Relaxed point defects in Pt5GeSc (P4/mmm)

Each is one defect in a periodic cell, named by the atoms that it adds and removes. Nearby atoms may have rearranged, and its site needn't be the most stable one. Unless it was free, the lattice is the bulk crystal's, which may come from another functional.

One Sc vacancy (Ge8Pt40Sc7), relaxed in r2SCAN:
55
Lattice="0 -7.9506 7.1376 -7.9506 0 7.1376 -15.9013 -15.9013 14.2752" pbc="T T T"
Pt -1.987 -3.981 5.118
Pt -3.981 -1.987 5.118
Sc -5.963 -5.963 7.138
Pt -7.945 -9.939 9.157
Pt -3.981 -9.939 9.157
Pt -9.939 -7.945 9.157
Pt -5.963 -7.949 9.153
Pt -7.949 -5.963 9.153
Pt -9.939 -3.981 9.157
Ge -11.935 -11.935 10.72
Ge -7.942 -7.942 10.72
Pt -9.939 -11.932 12.255
Pt -5.963 -11.928 12.26
Pt -11.932 -9.939 12.255
Pt -7.945 -9.938 12.255
Pt -9.938 -7.945 12.255
Pt -5.963 -7.918 12.285
Pt -11.928 -5.963 12.26
Pt -7.918 -5.963 12.285
Pt -15.869 -15.869 14.275
Pt -11.959 -15.869 14.275
Sc -9.957 -13.914 14.275
Pt -15.869 -11.959 14.275
Pt -11.959 -11.959 14.275
Pt -7.955 -11.922 14.275
Sc -13.914 -9.957 14.275
Sc -9.938 -9.938 14.275
Pt -11.922 -7.955 14.275
Pt -15.895 -17.888 16.295
Pt -11.932 -17.888 16.295
Pt -17.888 -15.895 16.295
Pt -13.914 -15.868 16.265
Pt -15.868 -13.914 16.265
Pt -11.959 -13.914 16.265
Pt -13.914 -11.959 16.265
Pt -17.888 -11.932 16.295
Ge -15.893 -15.893 17.831
Ge -11.935 -15.893 17.831
Ge -15.893 -11.935 17.831
Ge -11.935 -11.935 17.831
Ge -15.893 -19.885 17.857
Ge -19.885 -15.893 17.857
Pt -13.914 -19.91 19.423
Pt -15.895 -17.89 19.393
Pt -17.89 -15.895 19.393
Pt -13.914 -15.899 19.397
Pt -19.91 -13.914 19.423
Pt -15.899 -13.914 19.397
Sc -17.87 -21.864 21.413
Pt -19.873 -19.873 21.413
Sc -21.864 -17.87 21.413
Sc -17.889 -17.889 21.413
Pt -15.905 -15.905 21.413
Pt -19.878 -21.864 23.428
Pt -21.864 -19.878 23.428

One Pt vacancy (Ge8Pt39Sc8), relaxed in r2SCAN:
55
Lattice="0 -7.9506 7.1376 -7.9506 0 7.1376 -15.9013 -15.9013 14.2752" pbc="T T T"
Ge -3.975 -3.975 3.569
Ge 0 -3.975 3.569
Ge -3.975 0 3.569
Pt -1.984 -3.989 5.125
Pt -3.989 -1.984 5.125
Pt -7.951 -7.951 7.138
Pt -3.945 -7.951 7.138
Sc -5.957 -5.957 7.138
Sc -1.942 -6.008 7.138
Pt -3.975 -3.975 7.138
Pt -7.951 -3.945 7.138
Sc -6.008 -1.942 7.138
Pt -7.951 -9.941 9.139
Pt -9.941 -7.951 9.139
Pt -5.96 -7.951 9.139
Pt -7.951 -5.96 9.139
Pt -3.962 -9.934 9.15
Pt -9.934 -3.962 9.15
Ge -11.926 -11.926 10.706
Ge -7.951 -11.926 10.706
Ge -11.926 -7.951 10.706
Ge -7.951 -7.951 10.701
Pt -9.934 -11.913 12.262
Pt -5.967 -11.913 12.262
Pt -11.913 -9.934 12.262
Pt -7.951 -9.917 12.262
Pt -9.917 -7.951 12.262
Pt -5.984 -7.951 12.262
Pt -11.913 -5.967 12.262
Pt -7.951 -5.984 12.262
Pt -11.956 -15.901 14.275
Sc -13.959 -13.959 14.275
Sc -9.944 -13.908 14.275
Pt -15.901 -11.956 14.275
Pt -11.926 -11.926 14.275
Sc -13.908 -9.944 14.275
Sc -9.893 -9.893 14.275
Pt -15.901 -17.868 16.289
Pt -11.939 -17.885 16.288
Pt -17.868 -15.901 16.289
Pt -13.935 -15.901 16.289
Pt -15.901 -13.935 16.289
Pt -11.939 -13.918 16.288
Pt -17.885 -11.939 16.288
Pt -13.918 -11.939 16.288
Ge -15.901 -15.901 17.849
Pt -13.918 -19.89 19.4
Pt -15.901 -17.892 19.411
Pt -17.892 -15.901 19.411
Pt -13.91 -15.901 19.411
Pt -19.89 -13.918 19.4
Pt -15.901 -13.91 19.411
Sc -17.894 -17.894 21.413
Pt -19.863 -21.868 23.425
Pt -21.868 -19.863 23.425

One Ge vacancy (Ge7Pt40Sc8), relaxed in r2SCAN:
55
Lattice="0 -7.9506 7.1376 -7.9506 0 7.1376 -15.9013 -15.9013 14.2752" pbc="T T T"
Ge -3.975 -3.975 3.569
Pt -1.984 -3.973 5.122
Pt -3.973 -1.984 5.122
Pt -3.975 -7.951 7.138
Sc -5.975 -5.975 7.106
Pt -7.951 -3.975 7.138
Pt -3.975 -3.975 7.138
Pt -7.951 -9.944 9.156
Pt -3.973 -9.934 9.153
Pt -9.944 -7.951 9.156
Pt -5.957 -7.951 9.156
Pt -7.951 -5.957 9.156
Pt -9.934 -3.973 9.153
Ge -11.926 -11.926 10.706
Ge -7.951 -7.951 10.706
Pt -9.934 -11.929 12.26
Pt -5.967 -11.929 12.26
Pt -11.929 -9.934 12.26
Pt -7.951 -9.944 12.257
Pt -9.944 -7.951 12.257
Pt -5.957 -7.951 12.257
Pt -11.929 -5.967 12.26
Pt -7.951 -5.957 12.257
Sc -9.926 -13.926 14.244
Sc -13.926 -9.926 14.244
Pt -15.901 -15.901 14.29
Pt -11.926 -15.901 14.275
Sc -13.926 -13.926 14.307
Pt -15.901 -11.926 14.275
Pt -11.926 -11.926 14.275
Sc -9.926 -9.926 14.307
Pt -11.929 -17.885 16.291
Pt -11.929 -13.918 16.291
Pt -17.885 -11.929 16.291
Pt -13.918 -11.929 16.291
Pt -15.901 -17.821 16.353
Pt -17.821 -15.901 16.353
Pt -13.981 -15.901 16.353
Pt -15.901 -13.981 16.353
Ge -15.901 -19.836 17.844
Ge -19.836 -15.901 17.844
Ge -11.966 -15.901 17.844
Ge -15.901 -11.966 17.844
Pt -15.901 -17.821 19.335
Pt -17.821 -15.901 19.335
Pt -13.981 -15.901 19.335
Pt -15.901 -13.981 19.335
Pt -13.918 -19.874 19.397
Pt -19.874 -13.918 19.397
Sc -17.877 -21.876 21.444
Sc -21.876 -17.877 21.444
Sc -17.877 -17.877 21.381
Pt -15.901 -15.901 21.397
Pt -19.874 -21.868 23.428
Pt -21.868 -19.874 23.428
